Relaxed structures: Fm-3m La(111) on Cmcm Fe3Al2Si4(010)

6 cells of La(111) on 2 of Fe3Al2Si4(010), with [10-1] along [100]; the film is strained by +3.2% and −2.6% in the plane and −0.1% along its normal. The learned potential PET-MAD placed the film on the substrate, for up to three pairs of terminations. DFT then relaxed up to 6 Å on each side of the interface, with the rest of the substrate held and the rest of the film rigid, and the same atoms of each slab alone.

The interface (Al16Fe24La24Si32), relaxed in r2SCAN+rVV10:
96
Lattice="3.6206 0 0 0 19.9226 0 0 0 35.84" pbc="T T F"
Si 3.62 7.465 7.098
Si 3.62 17.427 7.098
Al 1.809 1.132 7.245
Al 1.805 3.851 7.245
Al 1.809 11.094 7.245
Al 1.805 13.813 7.245
Fe 0.001 2.492 8.284
Fe 1.806 6.24 8.32
Fe 1.807 8.706 8.315
Fe 0.001 12.454 8.284
Fe 1.806 16.202 8.32
Fe 1.807 18.667 8.315
Si 3.62 0.136 8.613
Si 3.619 4.848 8.613
Si 3.62 10.097 8.613
Si 3.619 14.809 8.613
Si 3.62 7.475 9.416
Si 3.62 17.436 9.416
Si 1.81 2.491 9.643
Si 1.81 12.453 9.643
Si 1.809 5.12 10.332
Si 1.809 9.823 10.332
Si 1.809 15.081 10.332
Si 1.809 19.784 10.332
Fe 3.62 1.246 10.701
Fe 3.62 3.737 10.702
Fe 1.81 7.473 10.747
Fe 3.62 11.207 10.701
Fe 3.62 13.699 10.702
Fe 1.81 17.434 10.747
Al 3.62 6.062 11.823
Al 3.62 8.885 11.824
Al 3.62 16.023 11.823
Al 3.62 18.846 11.824
Si 1.809 2.492 11.97
Si 1.809 12.453 11.97
Si 1.809 7.472 13.046
Si 1.809 17.434 13.088
Al 3.618 1.081 13.242
Al 3.617 3.891 13.221
Al 0.001 11.056 13.218
Al 0.002 13.865 13.238
Fe 1.806 2.487 14.304
Fe 3.618 6.237 14.302
Fe 0.001 8.705 14.297
Fe 1.813 12.459 14.299
Fe 0.003 16.185 14.385
Fe 3.618 18.684 14.386
Si 1.806 4.847 14.71
Si 1.813 10.093 14.701
Si 1.807 0.171 14.795
Si 1.815 14.777 14.789
Si 1.81 7.47 15.406
Si 1.812 17.437 15.461
Si 3.615 2.45 15.666
Si 0.005 12.497 15.658
Si 3.613 5.181 16.411
Si 0.006 9.765 16.4
Si 0.009 15.08 16.496
Si 3.615 19.786 16.502
Fe 1.8 3.752 16.704
Fe 3.62 7.474 16.704
Fe 1.818 11.192 16.69
Fe 1.803 1.291 16.843
Fe 1.819 13.652 16.835
Fe 0.001 17.435 16.79
Al 1.801 6.111 17.938
Al 1.818 8.838 17.926
Si 0.008 11.954 17.949
Si 3.608 2.981 17.965
Al 1.827 16.093 17.958
Al 1.8 18.774 17.97
La 3.6 0.654 19.825
La 0.034 14.292 19.798
La 1.797 3.836 20.199
La 0.01 7.489 20.232
La 1.823 11.115 20.173
La 0.008 17.404 20.382
La 2.852 2.55 23.28
La 0.716 12.561 23.317
La 2.373 15.77 23.338
La 1.148 19.301 23.345
La 1.001 5.913 23.379
La 2.642 9.247 23.39
La 2.605 0.519 26.359
La 0.794 3.839 26.359
La 2.605 7.16 26.359
La 0.794 10.48 26.359
La 2.605 13.801 26.359
La 0.794 17.121 26.359
La 0.784 1.688 29.122
La 2.594 5.009 29.122
La 0.784 8.329 29.122
La 2.594 11.65 29.122
La 0.784 14.97 29.122
La 2.594 18.291 29.122

The strained slab of Fm-3m La(111) alone (La24), relaxed in r2SCAN+rVV10:
24
Lattice="3.6206 0 0 0 19.9226 0 0 0 22.4" pbc="T T F"
La 0.922 1.799 6.649
La 2.736 5.081 6.622
La 2.739 11.734 6.611
La 2.733 18.37 6.617
La 0.926 8.455 6.651
La 0.921 15.085 6.654
La 0.933 6.396 9.443
La 0.936 13.038 9.444
La 0.931 19.672 9.443
La 2.74 3.107 9.467
La 2.746 9.752 9.464
La 2.742 16.393 9.465
La 0.988 1.233 12.747
La 2.798 4.554 12.747
La 0.988 7.874 12.747
La 2.798 11.195 12.747
La 0.988 14.515 12.747
La 2.798 17.835 12.747
La 2.788 2.403 15.511
La 0.977 5.723 15.511
La 2.788 9.044 15.511
La 0.977 12.364 15.511
La 2.788 15.685 15.511
La 0.977 19.005 15.511

The interface (Al16Fe24La24Si32), relaxed in r2SCAN+rVV10:
96
Lattice="3.6206 0 0 0 19.9226 0 0 0 35.84" pbc="T T F"
Al 1.806 1.146 6.998
Al 1.803 3.837 6.999
Al 1.806 11.107 6.998
Al 1.803 13.798 6.999
Fe 3.619 2.492 8.033
Fe 1.808 8.77 8.046
Fe 3.619 12.453 8.033
Fe 1.808 18.731 8.046
Fe 1.807 6.177 8.051
Fe 1.807 16.138 8.051
Si 3.62 0.133 8.342
Si 3.618 4.85 8.344
Si 3.62 10.094 8.342
Si 3.618 14.811 8.344
Si 3.62 7.472 8.817
Si 3.62 17.433 8.817
Si 1.81 2.491 9.378
Si 1.81 12.452 9.378
Si 1.81 5.134 10.045
Si 1.809 9.807 10.042
Si 1.81 15.095 10.045
Si 1.809 19.768 10.042
Fe 3.619 1.243 10.431
Fe 3.62 3.739 10.433
Fe 1.81 7.474 10.449
Fe 3.619 11.205 10.431
Fe 3.62 13.7 10.433
Fe 1.81 17.435 10.449
Al 0 6.086 11.511
Al 3.62 8.861 11.511
Al 0 16.048 11.511
Al 3.62 18.822 11.511
Si 1.808 2.491 11.694
Si 1.808 12.453 11.694
Si 1.81 7.471 12.764
Si 1.81 17.432 12.764
Al 3.616 1.083 12.924
Al 0.003 3.909 12.94
Al 0.002 11.036 12.939
Al 3.617 13.858 12.919
Fe 1.811 2.493 14.04
Fe 1.811 12.454 14.035
Fe 3.612 16.204 14.012
Fe 3.612 18.67 14.021
Fe 0.006 6.226 14.074
Fe 0.006 8.723 14.072
Si 1.802 0.147 14.423
Si 1.803 14.804 14.402
Si 1.818 4.819 14.477
Si 1.816 10.13 14.477
Si 1.791 17.442 15.119
Si 1.822 7.479 15.154
Si 0.002 2.507 15.402
Si 0.002 12.433 15.41
Si 3.611 15.099 16.062
Si 3.607 19.759 16.092
Si 0.014 5.108 16.158
Si 0.009 9.845 16.156
Fe 1.816 13.726 16.447
Fe 3.595 17.428 16.413
Fe 1.808 1.222 16.465
Fe 0.016 7.478 16.468
Fe 1.815 11.242 16.546
Fe 1.822 3.705 16.553
Al 1.775 16.03 17.544
Al 1.835 6.082 17.64
Al 1.775 18.822 17.601
Si 0.01 2.173 17.747
Al 1.829 8.891 17.653
Si 0.027 12.83 17.755
Si 3.556 17.357 18.72
Si 0.028 7.477 18.788
La 0.085 4.428 19.794
La 0.044 10.574 19.818
La 1.862 1.088 19.933
La 1.885 13.959 19.925
La 1.679 17.582 20.944
La 1.852 7.503 21.026
La 2.242 3.04 23.199
La 0.587 12.861 23.342
La 2.315 9.656 23.41
La 0.536 19.663 23.417
La 2.673 16.04 23.547
La 0.51 6.164 23.554
La 2.416 0.792 26.443
La 0.606 4.112 26.443
La 2.416 7.433 26.443
La 0.606 10.753 26.443
La 2.416 14.074 26.443
La 0.606 17.394 26.443
La 0.596 1.962 29.207
La 2.406 5.282 29.207
La 0.596 8.602 29.207
La 2.406 11.923 29.207
La 0.596 15.243 29.207
La 2.406 18.564 29.207

The interface (Al16Fe24La24Si32), relaxed in r2SCAN+rVV10:
96
Lattice="3.6206 0 0 0 19.9226 0 0 0 35.84" pbc="T T F"
Si 0.001 2.487 6.771
Si 0.001 12.448 6.771
Al 1.808 1.029 7.897
Al 1.807 3.948 7.901
Si 0 7.466 7.929
Al 1.808 10.99 7.897
Al 1.807 13.909 7.901
Si 0 17.427 7.929
Fe 3.617 2.491 9.107
Fe 1.809 8.695 9.147
Fe 3.617 12.452 9.107
Fe 1.809 18.656 9.147
Fe 1.807 6.251 9.151
Fe 1.807 16.212 9.151
Si 3.619 0.145 9.449
Si 3.619 10.107 9.449
Si 3.617 4.836 9.45
Si 3.617 14.797 9.45
Si 0 7.475 10.243
Si 0 17.436 10.243
Si 1.808 2.492 10.415
Si 1.808 12.453 10.415
Si 1.81 5.109 11.153
Si 1.81 9.831 11.153
Si 1.81 15.071 11.153
Si 1.81 19.792 11.153
Fe 3.62 1.252 11.527
Fe 3.62 3.73 11.527
Fe 3.62 11.213 11.527
Fe 3.62 13.691 11.527
Fe 1.811 7.472 11.57
Fe 1.811 17.433 11.57
Al 0 6.074 12.631
Al 0 8.868 12.631
Al 0 16.035 12.631
Al 0 18.83 12.631
Si 1.81 2.49 12.772
Si 1.81 12.452 12.772
Si 1.811 7.469 13.87
Si 1.81 17.43 13.87
Al 0 1.115 14.042
Al 3.62 11.076 14.042
Al 0.003 3.885 14.07
Al 3.618 13.846 14.07
Fe 1.812 2.488 15.141
Fe 0.001 8.68 15.111
Fe 1.808 12.45 15.141
Fe 3.619 18.642 15.111
Fe 0.004 6.211 15.163
Fe 3.617 16.172 15.163
Si 1.81 0.139 15.489
Si 1.81 10.1 15.489
Si 1.815 4.789 15.591
Si 1.805 14.75 15.591
Si 1.816 7.446 16.221
Si 1.804 17.408 16.22
Si 0.003 2.514 16.824
Si 3.617 12.476 16.824
Si 3.62 9.789 17.12
Si 3.62 19.751 17.12
Si 0.008 5.139 17.241
Si 3.612 15.101 17.241
Fe 1.812 1.192 17.509
Fe 1.808 11.154 17.509
Fe 0.008 7.488 17.55
Fe 3.612 17.45 17.55
Fe 1.818 3.76 17.68
Fe 1.803 13.722 17.68
Al 1.823 6.237 18.699
Al 1.812 8.893 18.663
Al 1.799 16.198 18.698
Al 1.806 18.854 18.663
La 3.599 1.238 19.83
La 0.014 11.199 19.829
La 0 4.354 20.27
La 0.01 14.318 20.27
La 0.02 7.68 21.017
La 3.594 17.638 21.016
La 1.083 9.861 23.44
La 2.539 19.825 23.44
La 0.863 3.118 23.611
La 2.757 13.085 23.61
La 2.448 6.282 23.698
La 1.171 16.249 23.7
La 0.901 0.909 26.616
La 2.711 4.23 26.616
La 0.901 7.55 26.616
La 2.711 10.87 26.616
La 0.901 14.191 26.616
La 2.711 17.511 26.616
La 2.701 2.079 29.379
La 0.891 5.399 29.379
La 2.701 8.72 29.379
La 0.891 12.04 29.379
La 2.701 15.36 29.379
La 0.891 18.681 29.379
